Relaxed structures: NaMgIrH6

In NaMgIrH6, one Ir atom in 4 was replaced by Mn or Sn. All runs used one cell of 36 atoms, in which the atoms and the lattice relaxed.

NaMgIrH6 (F-43m), relaxed in PBEsol (VASP):
{"group": "F-43m", "cell": {"a": 6.788}, "sites": [["H", "24g", 0.0043, 0.25, 0.25], ["Ir", "4c", 0.25, 0.25, 0.25], ["Mg", "4b", 0, 0, 0.5], ["Na", "4a", 0, 0, 0]]}

NaMgIrH6 (F-43m), relaxed in MS-PBEl (VASP):
{"group": "F-43m", "cell": {"a": 6.878}, "sites": [["H", "24g", 0.0081, 0.25, 0.25], ["Ir", "4c", 0.25, 0.25, 0.25], ["Mg", "4b", 0, 0, 0.5], ["Na", "4a", 0, 0, 0]]}

NaMgIrH6 (F-43m), relaxed in LC-ωPBE (VASP):
{"group": "F-43m", "cell": {"a": 6.786}, "sites": [["H", "24g", 0.0055, 0.25, 0.25], ["Ir", "4c", 0.25, 0.25, 0.25], ["Mg", "4b", 0, 0, 0.5], ["Na", "4a", 0, 0, 0]]}

NaMgIrH6 (F-43m), relaxed in HSE06 (VASP):
{"group": "F-43m", "cell": {"a": 6.816}, "sites": [["H", "24g", 0.0063, 0.25, 0.25], ["Ir", "4c", 0.25, 0.25, 0.25], ["Mg", "4b", 0, 0, 0.5], ["Na", "4a", 0, 0, 0]]}

Mn substituting for Ir in NaMgIrH6 (F-43m), 1 in 4, spin-polarized, relaxed in r2SCAN (VASP):
{"group": "P-43m", "cell": {"a": 6.796}, "sites": [["H", "6f", 0, 0, 0.2379], ["H", "6g", 0.2444, 0.5, 0.5], ["H", "12h", 0, 0.2556, 0.5], ["Ir", "3c", 0, 0.5, 0.5], ["Mg", "4e", 0.2526, 0.2526, 0.2526], ["Mn", "1a", 0, 0, 0], ["Na", "4e", 0.2463, 0.2463, 0.7537]]}

Mn substituting for Ir in NaMgIrH6 (F-43m), 1 in 4, spin-polarized, relaxed in PBEsol (VASP):
{"group": "P-43m", "cell": {"a": 6.773}, "sites": [["H", "6f", 0, 0, 0.2396], ["H", "6g", 0.2463, 0.5, 0.5], ["H", "12h", 0, 0.2537, 0.5], ["Ir", "3c", 0, 0.5, 0.5], ["Mg", "4e", 0.2515, 0.2515, 0.2515], ["Mn", "1a", 0, 0, 0], ["Na", "4e", 0.2473, 0.2473, 0.7527]]}

Mn substituting for Ir in NaMgIrH6 (F-43m), 1 in 4, spin-polarized, relaxed in MS-PBEl (VASP):
{"group": "P-43m", "cell": {"a": 6.872}, "sites": [["H", "6f", 0, 0, 0.2371], ["H", "6g", 0.2421, 0.5, 0.5], ["H", "12h", 0, 0.2579, 0.5], ["Ir", "3c", 0, 0.5, 0.5], ["Mg", "4e", 0.2514, 0.2514, 0.2514], ["Mn", "1a", 0, 0, 0], ["Na", "4e", 0.2491, 0.2491, 0.7509]]}

Mn substituting for Ir in NaMgIrH6 (F-43m), 1 in 4, spin-polarized, relaxed in LC-ωPBE (VASP):
{"group": "P-43m", "cell": {"a": 6.765}, "sites": [["H", "6f", 0, 0, 0.2383], ["H", "6g", 0.2452, 0.5, 0.5], ["H", "12h", 0, 0.2548, 0.5], ["Ir", "3c", 0, 0.5, 0.5], ["Mg", "4e", 0.252, 0.252, 0.252], ["Mn", "1a", 0, 0, 0], ["Na", "4e", 0.2471, 0.2471, 0.7529]]}

Mn substituting for Ir in NaMgIrH6 (F-43m), 1 in 4, spin-polarized, relaxed in HSE06 (VASP):
{"group": "P-43m", "cell": {"a": 6.803}, "sites": [["H", "6f", 0, 0, 0.2388], ["H", "6g", 0.2442, 0.5, 0.5], ["H", "12h", 0, 0.2559, 0.5], ["Ir", "3c", 0, 0.5, 0.5], ["Mg", "4e", 0.2522, 0.2522, 0.2522], ["Mn", "1a", 0, 0, 0], ["Na", "4e", 0.2466, 0.2466, 0.7534]]}

Sn substituting for Ir in NaMgIrH6 (F-43m), 1 in 4, relaxed in r2SCAN (VASP):
36
Lattice="-7.0147 0.0537 -0.0517 -0.0517 0.0529 -7.0125 0.0537 -7.0143 0.0529" pbc="T T T"
Mg -6.977 -3.467 -6.961
H -4.974 -1.554 -6.986
Na -0.043 -6.872 -6.915
Mg -3.741 -6.648 -6.787
H -1.746 -4.885 -6.844
H -1.83 -2.157 -6.834
H -6.919 -1.685 -5.6
H -1.815 -6.791 -5.447
H -5.259 -3.308 -5.353
Ir -5.266 -1.619 -5.341
H -5.305 0.065 -5.316
H -3.502 -5.165 -5.235
Ir -1.818 -5.143 -5.191
H -0.13 -5.131 -5.18
H -3.621 -1.622 -5.091
H -1.885 -3.496 -4.902
Mg -6.806 -6.71 -3.778
Mg -3.802 -3.645 -3.719
H -5.525 -1.623 -3.692
Na -6.999 -3.396 -3.603
H -1.822 -5.391 -3.546
H -5.281 -5.202 -3.48
H -1.192 -1.072 -3.367
Na -3.457 -0.041 -3.431
H -3.377 -2.3 -2.396
H -6.952 -5.531 -1.866
H -5.055 -6.881 -1.791
Ir -5.306 -5.236 -1.797
H -3.659 -4.976 -1.789
H -1.26 -3.641 -1.758
H -5.566 -3.583 -1.735
Sn -1.641 -1.837 -1.626
H -6.855 -1.633 -1.309
H -2.416 -0.103 -1.174
H -5.32 -5.24 -0.108
Na -3.559 -3.504 -0.015

Sn substituting for Ir in NaMgIrH6 (F-43m), 1 in 4, relaxed in PBEsol (VASP):
36
Lattice="-6.965 0.0492 -0.0489 -0.0489 0.0485 -6.963 0.0492 -6.9661 0.0485" pbc="T T T"
H -5.024 -1.549 -6.961
Na -0.033 -6.85 -6.889
Mg -6.914 -3.471 -6.891
Mg -3.694 -6.604 -6.761
H -1.77 -4.918 -6.827
H -1.764 -2.071 -6.73
H -6.895 -1.65 -5.495
H -1.789 -6.777 -5.357
H -5.245 -3.309 -5.318
Ir -5.23 -1.615 -5.298
H -5.241 0.073 -5.265
H -3.491 -5.144 -5.172
Ir -1.804 -5.113 -5.161
H -0.109 -5.096 -5.175
H -3.567 -1.637 -5.11
H -1.867 -3.45 -4.956
Mg -6.781 -6.691 -3.756
Mg -3.779 -3.601 -3.675
Na -6.962 -3.385 -3.562
H -5.427 -1.631 -3.634
H -1.781 -5.299 -3.498
H -5.237 -5.19 -3.471
H -1.238 -1.145 -3.407
Na -3.437 -0.029 -3.417
H -3.42 -2.234 -2.301
H -5.079 -6.864 -1.761
H -6.932 -5.412 -1.848
Ir -5.269 -5.201 -1.783
H -3.606 -5.002 -1.767
H -1.333 -3.675 -1.694
H -5.469 -3.536 -1.748
Sn -1.632 -1.828 -1.615
H -6.751 -1.686 -1.377
H -2.322 -0.04 -1.218
H -5.288 -5.186 -0.089
Na -3.531 -3.468 -0.016

Sn substituting for Ir in NaMgIrH6 (F-43m), 1 in 4, relaxed in HSE06 (VASP):
36
Lattice="-7.0239 0.0564 -0.042 -0.042 0.0542 -7.0181 0.0562 -7.0421 0.0539" pbc="T T T"
H -4.997 -1.546 -6.982
Na -0.021 -6.893 -6.91
H -1.769 -4.932 -6.857
Mg -6.983 -3.513 -6.938
Mg -3.734 -6.675 -6.784
H -1.802 -2.178 -6.848
H -6.922 -1.684 -5.578
H -1.814 -6.809 -5.436
H -5.262 -3.314 -5.352
Ir -5.269 -1.625 -5.332
H -5.301 0.062 -5.296
H -3.503 -5.185 -5.23
Ir -1.821 -5.159 -5.2
H -0.132 -5.159 -5.191
H -3.621 -1.628 -5.095
H -1.883 -3.509 -4.93
Mg -6.798 -6.75 -3.749
Mg -3.793 -3.654 -3.712
H -5.51 -1.647 -3.681
H -1.818 -5.383 -3.552
Na -6.992 -3.423 -3.609
H -5.276 -5.215 -3.472
H -1.212 -1.067 -3.375
Na -3.448 -0.031 -3.426
H -3.356 -2.324 -2.366
H -6.959 -5.534 -1.858
H -5.071 -6.897 -1.79
Ir -5.31 -5.252 -1.789
H -3.663 -5.006 -1.773
H -1.216 -3.638 -1.771
H -5.555 -3.595 -1.725
Sn -1.615 -1.844 -1.626
H -6.854 -1.563 -1.342
H -2.436 -0.137 -1.17
H -5.325 -5.261 -0.101
Na -3.581 -3.503 -0.014
